Relaxed point defects in CuGe12Si16Sb3 (P1)

Each is one defect in a periodic cell, named by the atoms that it adds and removes. Nearby atoms may have rearranged, and its site needn't be the most stable one. Unless it was free, the lattice is the bulk crystal's, which may come from another functional.

One Cu vacancy (CuGe24Sb6Si32, charge +1), loosely relaxed in r2SCAN:
63
Lattice="3.4578 9.9092 -0.0042 1.1478 1.1819 10.3982 13.763 -0.0031 -0.0042" pbc="T T T"
Sb 6.693 1.958 0.429
Sb 13.584 2.269 0.392
Si 4.356 3.144 0.576
Si 11.186 3.19 0.571
Si 11.226 5.466 1.149
Si 4.348 5.428 1.165
Si 9.052 6.404 1.213
Si 15.91 6.33 1.266
Si 9.085 8.767 1.614
Si 15.933 8.657 1.675
Si 6.892 9.528 1.941
Si 13.747 9.486 1.896
Si 10.189 1.928 2.316
Si 3.293 1.957 2.325
Si 14.834 2.746 2.607
Si 7.972 2.76 2.592
Si 7.936 5.108 2.907
Si 14.806 5.069 2.928
Ge 5.651 5.885 3.158
Ge 12.527 5.893 3.154
Ge 5.599 8.326 3.605
Ge 12.489 8.339 3.602
Si 10.199 9.131 3.708
Si 17.045 9.088 3.742
Si 13.662 1.502 4.23
Si 6.784 1.539 4.271
Ge 11.385 2.339 4.389
Ge 4.495 2.352 4.405
Si 4.473 4.716 4.917
Si 11.359 4.701 4.904
Ge 9.091 5.559 4.995
Ge 15.958 5.565 4.994
Si 9.065 7.933 5.484
Si 15.962 7.922 5.507
Si 6.829 8.729 5.66
Si 13.719 8.719 5.658
Si 3.344 1.136 6.149
Si 10.215 1.132 6.133
Ge 14.807 1.883 6.336
Ge 7.934 1.862 6.388
Ge 7.894 4.299 6.781
Ge 14.779 4.313 6.759
Si 12.49 5.072 6.94
Si 5.614 5.086 6.953
Ge 5.543 7.468 7.27
Ge 12.431 7.451 7.265
Si 10.19 8.332 7.542
Si 17.066 8.335 7.55
Ge 4.655 1.532 8.171
Ge 11.449 1.516 8.175
Ge 17.206 10.615 8.224
Ge 10.432 10.594 8.435
Ge 4.527 3.931 8.782
Ge 11.396 3.911 8.765
Ge 9.064 4.648 8.913
Ge 15.972 4.749 8.865
Ge 9.275 7.035 9.413
Ge 16.178 7.105 9.428
Sb 6.75 7.762 9.607
Sb 13.637 7.813 9.601
Sb 6.662 10.503 10.157
Sb 13.329 10.559 10.16
Cu 18.02 10.935 10.359

One Cu vacancy (CuGe24Sb6Si32, charge -1), relaxed in r2SCAN:
63
Lattice="3.4578 9.9092 -0.0042 1.1478 1.1819 10.3982 13.763 -0.0031 -0.0042" pbc="T T T"
Sb 6.698 1.955 0.317
Sb 13.575 2.235 0.369
Si 4.358 3.133 0.556
Si 11.174 3.167 0.561
Si 4.354 5.416 1.162
Si 11.211 5.44 1.169
Si 15.921 6.326 1.28
Si 9.048 6.41 1.281
Si 9.229 8.78 1.609
Si 15.955 8.656 1.706
Si 6.982 9.477 1.942
Si 13.736 9.459 1.906
Si 3.304 1.922 2.303
Si 10.166 1.91 2.305
Si 7.933 2.724 2.534
Si 14.838 2.724 2.577
Si 7.939 5.073 2.891
Si 14.812 5.052 2.924
Ge 5.66 5.884 3.157
Ge 12.531 5.885 3.162
Ge 5.618 8.34 3.598
Ge 12.478 8.34 3.631
Si 10.162 9.078 3.781
Si 17.046 9.067 3.776
Si 6.779 1.517 4.214
Si 13.649 1.502 4.203
Ge 4.494 2.344 4.38
Ge 11.365 2.338 4.371
Si 4.473 4.714 4.91
Si 11.347 4.706 4.902
Ge 9.073 5.578 4.99
Ge 15.957 5.569 4.995
Si 15.961 7.926 5.543
Si 9.087 7.95 5.56
Si 6.837 8.729 5.668
Si 13.718 8.727 5.677
Si 3.327 1.148 6.137
Si 10.195 1.152 6.126
Ge 7.892 1.87 6.325
Ge 14.779 1.881 6.306
Ge 7.906 4.315 6.748
Ge 14.769 4.318 6.749
Si 5.617 5.093 6.946
Si 12.478 5.083 6.943
Ge 5.539 7.48 7.278
Ge 12.424 7.47 7.29
Si 10.198 8.39 7.608
Si 17.064 8.351 7.573
Ge 4.652 1.53 8.144
Ge 11.409 1.494 8.188
Ge 17.206 10.648 8.226
Ge 10.478 10.701 8.408
Ge 11.375 3.908 8.749
Ge 4.513 3.933 8.764
Ge 9.055 4.708 8.896
Ge 15.958 4.759 8.862
Ge 16.174 7.117 9.447
Ge 9.316 7.083 9.451
Sb 6.768 7.766 9.611
Sb 13.624 7.813 9.634
Sb 6.698 10.509 10.181
Sb 13.282 10.551 10.202
Cu 18.028 10.884 10.365

One Ge vacancy (Cu2Ge23Sb6Si32, charge -2), loosely relaxed in r2SCAN:
63
Lattice="3.4578 9.9092 -0.0042 1.1478 1.1819 10.3982 13.763 -0.0031 -0.0042" pbc="T T T"
Sb 6.802 2.425 0.325
Sb 13.604 2.239 0.37
Si 11.209 3.215 0.53
Si 4.34 3.179 0.6
Si 8.912 6.299 1.02
Si 4.343 5.477 1.139
Si 11.14 5.491 1.176
Si 15.912 6.351 1.284
Si 9.046 8.659 1.643
Si 15.969 8.674 1.73
Si 6.87 9.492 1.951
Si 13.786 9.5 1.955
Si 3.309 1.931 2.33
Si 10.197 1.957 2.288
Si 14.848 2.741 2.587
Si 7.973 2.778 2.592
Si 7.976 5.124 2.889
Si 14.814 5.075 2.926
Ge 12.519 5.893 3.142
Ge 5.66 5.87 3.153
Ge 5.591 8.323 3.638
Ge 12.46 8.347 3.604
Si 10.148 9.097 3.724
Si 17.046 9.072 3.8
Si 13.656 1.508 4.209
Si 6.778 1.519 4.256
Ge 4.498 2.344 4.403
Ge 11.373 2.349 4.377
Si 4.506 4.716 4.939
Si 11.352 4.721 4.909
Ge 9.033 5.5 5.006
Ge 15.985 5.579 4.995
Si 9.049 7.87 5.495
Si 15.951 7.939 5.556
Si 6.815 8.689 5.701
Si 13.705 8.742 5.655
Si 3.338 1.116 6.136
Si 10.172 1.159 6.125
Ge 14.814 1.881 6.293
Ge 7.88 1.884 6.398
Ge 14.816 4.311 6.74
Si 12.539 5.073 6.937
Ge 8.025 4.373 7.022
Si 5.672 5.087 6.967
Ge 12.421 7.454 7.241
Ge 5.554 7.483 7.391
Si 10.088 8.021 7.583
Si 17.062 8.376 7.587
Ge 11.449 1.686 8.114
Ge 4.58 1.477 8.189
Ge 17.198 10.7 8.207
Ge 10.276 10.373 8.253
Ge 4.563 3.901 8.775
Ge 11.257 4.121 8.759
Ge 16.014 4.733 8.857
Ge 9.264 5.82 9.069
Ge 16.178 7.109 9.443
Sb 6.997 7.618 9.632
Sb 13.62 7.763 9.602
Sb 13.591 10.521 10.14
Sb 6.632 10.373 10.171
Cu 11.152 11.031 10.316
Cu 17.996 10.894 10.359

One Ge vacancy (Cu2Ge23Sb6Si32, charge -4), loosely relaxed in r2SCAN:
63
Lattice="3.4578 9.9092 -0.0042 1.1478 1.1819 10.3982 13.763 -0.0031 -0.0042" pbc="T T T"
Cu 9.95 9.892 -0.004
Sb 6.854 2.503 0.179
Sb 13.575 2.24 0.372
Si 11.15 3.177 0.486
Si 4.39 3.141 0.584
Si 4.339 5.436 1.145
Si 11.171 5.441 1.178
Si 8.963 6.293 1.164
Si 15.917 6.343 1.29
Si 9.111 8.638 1.668
Si 15.967 8.671 1.73
Si 13.77 9.495 1.948
Si 6.926 9.468 1.953
Si 3.324 1.917 2.309
Si 10.162 1.953 2.287
Si 7.904 2.712 2.541
Si 14.858 2.723 2.58
Si 7.971 5.051 2.934
Si 14.814 5.058 2.931
Ge 5.664 5.859 3.155
Ge 12.518 5.885 3.152
Ge 5.608 8.322 3.633
Ge 12.457 8.347 3.619
Si 10.124 9.073 3.777
Si 17.05 9.067 3.806
Si 6.799 1.51 4.233
Si 13.644 1.513 4.207
Ge 4.508 2.342 4.387
Ge 11.355 2.355 4.37
Si 4.499 4.714 4.943
Si 11.336 4.733 4.916
Ge 15.97 5.569 5.006
Ge 9.024 5.538 5.061
Si 9.1 7.922 5.562
Si 15.947 7.936 5.565
Si 6.84 8.709 5.699
Si 13.705 8.75 5.673
Si 3.324 1.14 6.13
Si 10.167 1.171 6.132
Ge 14.79 1.888 6.301
Ge 7.893 1.988 6.332
Ge 14.755 4.331 6.756
Si 5.72 5.072 6.951
Si 12.458 5.082 6.98
Ge 8.121 4.403 7.125
Ge 5.554 7.465 7.344
Ge 12.387 7.486 7.251
Si 17.067 8.362 7.595
Si 10.127 8.257 7.662
Ge 4.616 1.529 8.149
Ge 11.444 1.691 8.132
Ge 10.385 10.614 8.219
Ge 17.184 10.678 8.219
Ge 4.557 3.935 8.763
Ge 11.033 4.138 8.75
Ge 15.997 4.732 8.858
Ge 9.35 6.431 9.29
Ge 16.163 7.103 9.453
Sb 6.91 7.666 9.62
Sb 13.607 7.773 9.611
Sb 6.686 10.422 10.167
Sb 13.519 10.54 10.154
Cu 18.029 10.884 10.362

One Ge vacancy (Cu2Ge23Sb6Si32, charge -3, atomic moments summing to 0.5 μB), loosely relaxed in r2SCAN:
63
Lattice="3.4578 9.9092 -0.0042 1.1478 1.1819 10.3982 13.763 -0.0031 -0.0042" pbc="T T T"
Sb 6.829 2.493 0.205
Sb 13.583 2.247 0.369
Si 11.172 3.196 0.494
Si 4.36 3.163 0.587
Si 4.331 5.456 1.153
Si 11.186 5.462 1.179
Si 8.98 6.319 1.154
Si 15.908 6.354 1.289
Si 9.084 8.678 1.667
Si 15.97 8.68 1.73
Si 6.893 9.486 1.959
Si 13.78 9.507 1.951
Si 3.314 1.931 2.32
Si 10.176 1.966 2.284
Si 7.93 2.751 2.545
Si 14.85 2.736 2.581
Si 7.972 5.088 2.94
Si 14.815 5.068 2.931
Ge 5.66 5.867 3.16
Ge 12.525 5.893 3.155
Ge 5.597 8.325 3.641
Ge 12.465 8.351 3.613
Si 10.138 9.078 3.766
Si 17.047 9.075 3.804
Si 6.785 1.516 4.224
Si 13.648 1.517 4.208
Ge 4.502 2.347 4.395
Ge 11.361 2.357 4.37
Si 4.498 4.719 4.945
Si 11.341 4.732 4.915
Ge 15.972 5.574 5.005
Ge 9.023 5.509 5.072
Si 9.076 7.891 5.542
Si 15.953 7.938 5.563
Si 6.832 8.705 5.701
Si 13.71 8.75 5.666
Si 3.327 1.134 6.135
Si 10.167 1.169 6.124
Ge 7.88 1.939 6.336
Ge 14.799 1.891 6.298
Ge 14.774 4.327 6.752
Si 5.711 5.066 6.957
Si 12.485 5.078 6.965
Ge 8.095 4.358 7.135
Ge 12.41 7.473 7.245
Ge 5.549 7.464 7.349
Si 10.123 8.176 7.628
Si 17.064 8.374 7.595
Ge 11.443 1.707 8.119
Ge 4.607 1.512 8.161
Ge 10.35 10.524 8.227
Ge 17.186 10.696 8.212
Ge 11.087 4.156 8.749
Ge 4.551 3.926 8.766
Ge 15.998 4.738 8.857
Ge 9.334 6.344 9.333
Ge 16.166 7.11 9.45
Sb 6.903 7.666 9.626
Sb 13.612 7.786 9.605
Sb 13.564 10.545 10.146
Sb 6.662 10.425 10.169
Cu 18.012 10.895 10.358
Cu 11.133 11.055 10.36

One Si vacancy (Cu2Ge24Sb6Si31, charge -2), loosely relaxed in r2SCAN:
63
Lattice="3.4578 9.9092 -0.0042 1.1478 1.1819 10.3982 13.763 -0.0031 -0.0042" pbc="T T T"
Sb 13.612 2.253 0.337
Sb 6.673 1.956 0.35
Si 4.359 3.175 0.544
Si 11.208 3.161 0.529
Si 11.204 5.421 1.133
Si 4.383 5.461 1.124
Si 9.097 6.463 1.187
Si 15.944 6.367 1.262
Si 15.984 8.7 1.678
Cu 9.03 8.628 1.818
Si 13.767 9.47 1.908
Si 6.996 9.569 1.854
Si 10.172 1.927 2.277
Si 3.27 1.972 2.274
Si 7.944 2.77 2.525
Si 14.834 2.797 2.557
Si 8.002 5.114 2.83
Si 14.805 5.113 2.908
Ge 5.709 5.925 3.115
Ge 12.522 5.922 3.127
Ge 5.662 8.403 3.529
Ge 12.49 8.371 3.631
Si 10.199 9.136 3.675
Si 17.087 9.09 3.748
Si 6.813 1.53 4.205
Si 13.657 1.533 4.169
Ge 4.516 2.358 4.333
Ge 11.368 2.351 4.351
Si 4.51 4.733 4.863
Si 11.358 4.725 4.878
Ge 9.084 5.603 4.96
Ge 15.989 5.597 4.97
Si 9.128 7.986 5.473
Si 15.998 7.957 5.521
Si 6.872 8.754 5.615
Si 13.752 8.73 5.659
Si 3.356 1.173 6.102
Si 10.172 1.155 6.098
Ge 7.868 1.864 6.312
Ge 14.803 1.897 6.264
Ge 7.932 4.295 6.724
Ge 14.791 4.335 6.724
Si 5.653 5.112 6.905
Si 12.493 5.098 6.919
Ge 5.597 7.505 7.258
Ge 12.431 7.489 7.26
Si 10.179 8.361 7.543
Si 17.115 8.363 7.544
Ge 4.659 1.532 8.122
Ge 11.409 1.508 8.139
Ge 17.2 10.671 8.171
Ge 10.465 10.657 8.39
Ge 4.56 3.945 8.73
Ge 11.378 3.912 8.726
Ge 16.004 4.777 8.829
Ge 9.035 4.662 8.879
Ge 9.376 7.005 9.414
Ge 16.208 7.139 9.421
Sb 6.848 7.791 9.589
Sb 13.647 7.789 9.609
Sb 6.662 10.53 10.133
Sb 13.354 10.523 10.185
Cu 18.003 10.913 10.302

One Si vacancy (Cu2Ge24Sb6Si31, charge -4), loosely relaxed in r2SCAN:
63
Lattice="3.4578 9.9092 -0.0042 1.1478 1.1819 10.3982 13.763 -0.0031 -0.0042" pbc="T T T"
Sb 6.585 2.318 0.389
Sb 13.617 2.261 0.375
Si 11.208 3.215 0.579
Si 4.298 3.645 0.698
Si 11.177 5.499 1.175
Si 2.467 6.261 1.342
Si 8.972 6.361 1.29
Si 16.004 8.613 1.722
Si 9.071 8.696 1.73
Si 6.876 9.529 1.976
Si 13.837 9.501 1.967
Si 3.355 2.007 2.236
Si 10.172 1.952 2.314
Si 7.946 2.784 2.55
Si 14.877 2.771 2.597
Ge 5.402 5.822 2.815
Si 7.824 5.108 2.94
Si 14.854 5.119 2.896
Ge 12.547 5.896 3.164
Ge 5.595 8.264 3.6
Ge 12.475 8.365 3.62
Si 10.153 9.104 3.802
Si 17.069 9.086 3.792
Si 13.67 1.529 4.204
Si 6.759 1.555 4.189
Ge 4.468 2.401 4.369
Ge 11.389 2.375 4.382
Si 4.523 4.788 4.861
Si 11.341 4.752 4.927
Ge 9.049 5.6 4.984
Ge 15.977 5.582 5.002
Si 9.04 7.966 5.549
Si 15.974 7.948 5.567
Si 6.786 8.748 5.66
Si 13.718 8.744 5.683
Si 3.342 1.168 6.116
Si 10.191 1.178 6.125
Ge 7.895 1.934 6.289
Ge 14.804 1.921 6.302
Ge 7.872 4.373 6.772
Ge 14.806 4.362 6.788
Si 12.504 5.127 6.957
Si 5.575 5.15 6.955
Ge 12.386 7.522 7.301
Ge 5.629 7.533 7.393
Si 17.107 8.336 7.601
Si 10.136 8.376 7.585
Ge 4.573 1.611 8.145
Ge 11.486 1.562 8.144
Ge 10.333 10.687 8.206
Ge 17.259 10.656 8.224
Ge 11.38 3.968 8.768
Ge 4.613 3.986 8.877
Ge 9.068 4.802 8.901
Ge 16.044 4.802 8.883
Ge 9.166 7.187 9.45
Ge 16.292 7.152 9.565
Sb 13.682 7.766 9.618
Sb 6.558 7.568 9.927
Sb 6.739 10.4 10.144
Sb 13.547 10.516 10.199
Cu 18.071 10.898 10.378
Cu 11.117 10.953 10.373

One Si vacancy (Cu2Ge24Sb6Si31, charge -1, atomic moments summing to 0.5 μB), loosely relaxed in r2SCAN:
63
Lattice="3.4578 9.9092 -0.0042 1.1478 1.1819 10.3982 13.763 -0.0031 -0.0042" pbc="T T T"
Sb 13.622 2.254 0.345
Sb 6.677 1.964 0.373
Si 4.356 3.183 0.547
Si 11.217 3.156 0.535
Si 11.216 5.421 1.124
Si 4.378 5.466 1.133
Si 9.107 6.459 1.163
Si 15.937 6.36 1.256
Cu 9.062 8.672 1.709
Si 15.972 8.687 1.677
Si 13.75 9.474 1.909
Si 6.995 9.594 1.91
Si 10.185 1.925 2.284
Si 3.273 1.998 2.286
Si 7.965 2.781 2.542
Si 14.829 2.797 2.569
Si 7.995 5.132 2.825
Si 14.806 5.115 2.907
Ge 5.703 5.928 3.117
Ge 12.522 5.916 3.125
Ge 5.648 8.394 3.543
Ge 12.449 8.367 3.6
Si 17.072 9.1 3.741
Si 10.148 9.158 3.66
Si 6.806 1.544 4.218
Si 13.661 1.532 4.18
Ge 4.518 2.383 4.348
Ge 11.378 2.353 4.36
Si 11.364 4.723 4.876
Si 4.505 4.753 4.871
Ge 9.093 5.592 4.954
Ge 15.982 5.6 4.967
Si 9.098 7.978 5.464
Si 15.984 7.957 5.506
Si 13.733 8.727 5.641
Si 6.854 8.759 5.624
Si 10.209 1.142 6.107
Si 3.355 1.177 6.098
Ge 7.909 1.862 6.333
Ge 14.809 1.913 6.272
Ge 7.92 4.301 6.72
Ge 14.794 4.344 6.724
Si 5.643 5.107 6.914
Si 12.492 5.08 6.918
Ge 5.582 7.494 7.247
Ge 12.437 7.469 7.247
Si 10.19 8.35 7.531
Si 17.102 8.353 7.542
Ge 4.653 1.546 8.124
Ge 11.447 1.503 8.167
Ge 17.252 10.647 8.175
Ge 10.461 10.643 8.402
Ge 11.391 3.904 8.736
Ge 4.549 3.952 8.74
Ge 15.995 4.774 8.832
Ge 9.045 4.641 8.868
Ge 9.348 6.997 9.398
Ge 16.205 7.133 9.418
Sb 6.819 7.772 9.58
Sb 13.65 7.776 9.591
Sb 6.703 10.515 10.142
Sb 13.349 10.516 10.171
Cu 18.033 10.905 10.325

One Si vacancy (Cu2Ge24Sb6Si31, charge -3, atomic moments summing to 0.5 μB), loosely relaxed in r2SCAN:
63
Lattice="3.4578 9.9092 -0.0042 1.1478 1.1819 10.3982 13.763 -0.0031 -0.0042" pbc="T T T"
Sb 13.603 2.243 0.376
Sb 6.543 2.389 0.404
Si 11.202 3.209 0.576
Si 4.186 3.652 0.651
Si 11.18 5.497 1.177
Si 2.438 6.136 1.309
Si 8.987 6.387 1.29
Si 16.06 8.547 1.711
Si 9.08 8.727 1.734
Si 13.872 9.459 1.96
Si 6.888 9.555 1.975
Si 10.179 1.931 2.303
Si 3.323 2.034 2.263
Si 7.95 2.8 2.553
Si 14.842 2.753 2.607
Si 14.827 5.089 2.914
Ge 5.467 5.894 2.873
Si 7.847 5.138 2.955
Ge 12.536 5.906 3.166
Ge 5.624 8.309 3.635
Ge 12.48 8.369 3.618
Si 10.161 9.12 3.802
Si 17.078 9.065 3.793
Si 13.649 1.505 4.207
Si 6.763 1.568 4.19
Ge 4.479 2.421 4.37
Ge 11.378 2.37 4.379
Si 11.337 4.749 4.924
Si 4.531 4.804 4.861
Ge 9.059 5.615 5
Ge 15.979 5.576 4.999
Si 15.971 7.938 5.561
Si 9.061 7.98 5.558
Si 13.722 8.746 5.681
Si 6.814 8.769 5.687
Si 3.346 1.186 6.124
Si 10.188 1.178 6.124
Ge 7.897 1.942 6.288
Ge 14.798 1.902 6.294
Ge 14.787 4.34 6.761
Ge 7.876 4.378 6.778
Si 5.578 5.155 6.95
Si 12.499 5.121 6.954
Ge 12.399 7.516 7.295
Ge 5.631 7.534 7.399
Si 17.106 8.332 7.588
Si 10.16 8.389 7.592
Ge 11.489 1.558 8.137
Ge 4.579 1.587 8.159
Ge 17.256 10.647 8.221
Ge 10.348 10.703 8.214
Ge 4.567 3.974 8.841
Ge 11.38 3.961 8.765
Ge 9.072 4.807 8.903
Ge 16.002 4.768 8.856
Ge 16.257 7.115 9.513
Ge 9.194 7.195 9.452
Sb 13.672 7.778 9.621
Sb 6.596 7.546 9.919
Sb 6.728 10.387 10.164
Sb 13.559 10.534 10.202
Cu 18.061 10.881 10.377
Cu 11.124 10.999 10.379

One Sb vacancy (Cu2Ge24Sb5Si32, charge +1), loosely relaxed in r2SCAN:
63
Lattice="3.4578 9.9092 -0.0042 1.1478 1.1819 10.3982 13.763 -0.0031 -0.0042" pbc="T T T"
Cu 6.782 1.963 0.396
Sb 13.596 2.225 0.385
Si 4.614 2.961 0.542
Si 11.192 3.162 0.549
Si 4.371 5.287 1.125
Si 11.226 5.444 1.142
Si 9.044 6.336 1.237
Si 15.942 6.26 1.254
Si 15.913 8.613 1.654
Si 9.159 8.696 1.712
Si 6.922 9.499 1.918
Si 13.703 9.48 1.908
Si 3.349 1.92 2.27
Si 10.168 1.909 2.295
Si 7.898 2.604 2.391
Si 14.875 2.709 2.586
Si 7.919 4.977 2.897
Si 14.817 5.032 2.928
Ge 5.653 5.82 3.124
Ge 12.537 5.857 3.142
Ge 5.603 8.274 3.571
Ge 12.501 8.301 3.63
Si 17.026 9.042 3.735
Si 10.202 9.056 3.797
Si 6.781 1.484 4.176
Si 13.666 1.463 4.193
Ge 4.5 2.293 4.382
Ge 11.392 2.306 4.38
Si 4.479 4.663 4.899
Si 11.373 4.671 4.9
Ge 9.088 5.493 4.972
Ge 15.97 5.526 4.992
Si 9.032 7.861 5.51
Si 15.952 7.888 5.522
Si 6.801 8.678 5.656
Si 13.717 8.696 5.683
Si 3.324 1.094 6.126
Si 10.218 1.117 6.116
Ge 14.766 1.838 6.345
Ge 7.948 1.883 6.265
Ge 7.923 4.284 6.806
Ge 14.792 4.269 6.758
Si 5.626 5.037 6.935
Si 12.508 5.06 6.94
Ge 5.53 7.423 7.287
Ge 12.43 7.443 7.298
Si 10.173 8.261 7.563
Si 17.047 8.298 7.562
Ge 4.611 1.529 8.163
Ge 11.366 1.531 8.219
Ge 10.381 10.612 8.176
Ge 17.157 10.575 8.259
Ge 11.381 3.92 8.743
Ge 4.561 3.918 8.805
Ge 15.975 4.735 8.877
Ge 8.995 4.486 9.029
Ge 9.287 6.913 9.431
Ge 16.109 7.119 9.446
Sb 6.781 7.692 9.612
Sb 13.555 7.959 9.655
Sb 6.677 10.424 10.151
Sb 13.092 10.809 10.262
Cu 18.033 10.888 10.364

One Sb vacancy (Cu2Ge24Sb5Si32, charge -1), loosely relaxed in r2SCAN:
63
Lattice="3.4578 9.9092 -0.0042 1.1478 1.1819 10.3982 13.763 -0.0031 -0.0042" pbc="T T T"
Sb 13.635 2.059 0.366
Sb 6.674 2.22 0.381
Si 4.269 3.143 0.593
Si 11.243 3.181 0.571
Si 4.368 5.416 1.114
Si 11.179 5.481 1.147
Si 8.953 6.371 1.237
Si 15.977 6.363 1.245
Si 16.299 8.735 1.511
Si 8.812 8.715 1.633
Si 6.505 9.502 1.68
Si 13.967 9.507 1.844
Si 3.251 1.869 2.336
Si 10.202 1.93 2.295
Si 7.957 2.717 2.579
Si 14.83 2.779 2.595
Si 7.914 5.051 2.91
Si 14.8 5.122 2.904
Ge 12.511 5.915 3.141
Ge 5.621 5.86 3.151
Ge 12.498 8.383 3.514
Ge 5.588 8.321 3.601
Si 10.081 9.102 3.667
Si 17.066 9.092 3.759
Si 6.767 1.498 4.22
Si 13.636 1.529 4.237
Ge 4.473 2.304 4.42
Ge 11.343 2.35 4.408
Si 4.455 4.679 4.922
Si 11.332 4.731 4.907
Ge 9.043 5.564 4.989
Ge 15.952 5.581 5
Si 9.063 7.931 5.502
Si 15.917 7.961 5.514
Si 13.664 8.744 5.65
Si 6.803 8.695 5.661
Si 3.315 1.103 6.214
Si 10.205 1.139 6.196
Ge 14.81 1.889 6.321
Ge 7.839 1.855 6.39
Ge 7.868 4.296 6.762
Ge 14.762 4.33 6.769
Si 5.575 5.027 6.969
Si 12.47 5.109 6.95
Ge 5.557 7.398 7.317
Ge 12.364 7.499 7.275
Si 10.101 8.34 7.584
Si 17.097 8.34 7.55
Ge 11.611 1.512 8.212
Ge 10.102 10.619 8.296
Ge 17.489 10.61 8.387
Ge 4.186 1.386 8.491
Ge 4.469 3.841 8.794
Ge 11.386 3.943 8.782
Ge 15.957 4.729 8.889
Ge 9.044 4.762 8.88
Ge 9.116 7.144 9.441
Ge 16.181 7.094 9.427
Sb 13.631 7.775 9.592
Sb 6.607 8.093 9.666
Sb 13.559 10.505 10.174
Cu 5.762 10.567 10.329
Cu 11.113 10.868 10.359

One Sb vacancy (Cu2Ge24Sb5Si32, charge -3), relaxed in r2SCAN:
63
Lattice="3.4578 9.9092 -0.0042 1.1478 1.1819 10.3982 13.763 -0.0031 -0.0042" pbc="T T T"
Sb 13.655 2.114 0.317
Sb 6.676 2.238 0.353
Si 11.242 3.125 0.543
Si 4.28 3.203 0.548
Si 4.435 5.515 1.075
Si 11.191 5.422 1.157
Si 15.97 6.27 1.312
Si 9.002 6.365 1.268
Si 16.075 8.596 1.734
Si 8.997 8.701 1.717
Si 6.707 9.369 1.729
Si 13.85 9.448 1.927
Si 3.306 1.807 2.206
Si 10.19 1.901 2.291
Si 14.871 2.679 2.542
Si 7.956 2.73 2.561
Si 14.814 5.009 2.919
Si 7.919 5.067 2.927
Ge 12.535 5.849 3.152
Ge 5.613 5.865 3.171
Ge 5.672 8.325 3.636
Ge 12.478 8.319 3.595
Si 17.102 9.021 3.827
Si 10.141 9.071 3.765
Si 6.765 1.508 4.19
Si 13.67 1.474 4.179
Ge 4.459 2.319 4.304
Ge 11.391 2.318 4.367
Si 4.505 4.679 4.945
Si 11.336 4.695 4.911
Ge 15.977 5.538 4.989
Ge 9.062 5.577 5.006
Si 9.059 7.946 5.557
Si 15.954 7.898 5.558
Si 6.797 8.704 5.724
Si 13.712 8.711 5.676
Si 3.406 1.141 6.123
Si 10.195 1.139 6.127
Ge 1.095 1.865 6.243
Ge 7.887 1.896 6.31
Ge 7.866 4.333 6.767
Ge 14.791 4.295 6.753
Si 12.498 5.085 6.942
Si 5.589 5.125 7.009
Ge 12.386 7.476 7.292
Ge 5.681 7.49 7.516
Si 17.141 8.278 7.549
Si 10.144 8.372 7.607
Ge 11.518 1.521 8.142
Ge 17.311 10.597 8.143
Ge 10.22 10.684 8.186
Ge 4.327 1.304 8.351
Ge 4.547 3.796 8.744
Ge 11.335 3.964 8.755
Ge 16.031 4.717 8.85
Ge 9.008 4.879 8.893
Ge 16.233 7.083 9.453
Ge 9.069 7.303 9.493
Sb 13.667 7.73 9.614
Sb 6.684 8.681 9.885
Sb 13.543 10.48 10.167
Cu 18.19 10.68 10.3
Cu 11.103 10.879 10.328

One Sb vacancy (Cu2Ge24Sb5Si32, charge -2, atomic moments summing to 0.6 μB), loosely relaxed in r2SCAN:
63
Lattice="3.4578 9.9092 -0.0042 1.1478 1.1819 10.3982 13.763 -0.0031 -0.0042" pbc="T T T"
Sb 13.652 2.031 0.335
Sb 6.674 2.219 0.371
Si 4.264 3.139 0.579
Si 11.25 3.162 0.559
Si 4.367 5.411 1.123
Si 11.178 5.462 1.146
Si 8.962 6.373 1.245
Si 15.973 6.361 1.262
Si 16.292 8.733 1.536
Si 8.828 8.72 1.648
Si 6.504 9.477 1.701
Si 13.957 9.49 1.855
Si 3.252 1.859 2.312
Si 10.196 1.922 2.286
Si 7.953 2.717 2.57
Si 14.826 2.756 2.574
Si 7.917 5.053 2.909
Si 14.798 5.1 2.898
Ge 12.513 5.908 3.138
Ge 5.622 5.866 3.161
Ge 12.486 8.378 3.526
Ge 5.597 8.331 3.628
Si 10.077 9.092 3.689
Si 17.06 9.074 3.782
Si 6.76 1.502 4.205
Si 13.633 1.519 4.222
Ge 4.464 2.313 4.385
Ge 11.343 2.345 4.394
Si 4.46 4.683 4.92
Si 11.33 4.728 4.903
Ge 9.044 5.571 4.991
Ge 15.948 5.578 4.996
Si 9.063 7.938 5.525
Si 15.92 7.957 5.535
Si 6.807 8.711 5.683
Si 13.666 8.742 5.654
Si 3.329 1.133 6.185
Si 10.193 1.147 6.182
Ge 14.804 1.878 6.304
Ge 7.832 1.855 6.367
Ge 7.865 4.3 6.753
Ge 14.762 4.323 6.76
Si 12.469 5.106 6.948
Si 5.575 5.051 6.972
Ge 5.57 7.423 7.341
Ge 12.365 7.499 7.281
Si 10.108 8.355 7.597
Si 17.101 8.354 7.562
Ge 11.598 1.51 8.195
Ge 10.105 10.646 8.28
Ge 17.483 10.634 8.388
Ge 4.169 1.367 8.469
Ge 4.481 3.83 8.77
Ge 11.372 3.942 8.776
Ge 15.969 4.73 8.877
Ge 9.034 4.778 8.875
Ge 16.192 7.097 9.434
Ge 9.12 7.161 9.451
Sb 13.636 7.772 9.599
Sb 6.614 8.116 9.701
Sb 13.552 10.507 10.172
Cu 5.791 10.571 10.377
Cu 11.103 10.868 10.357
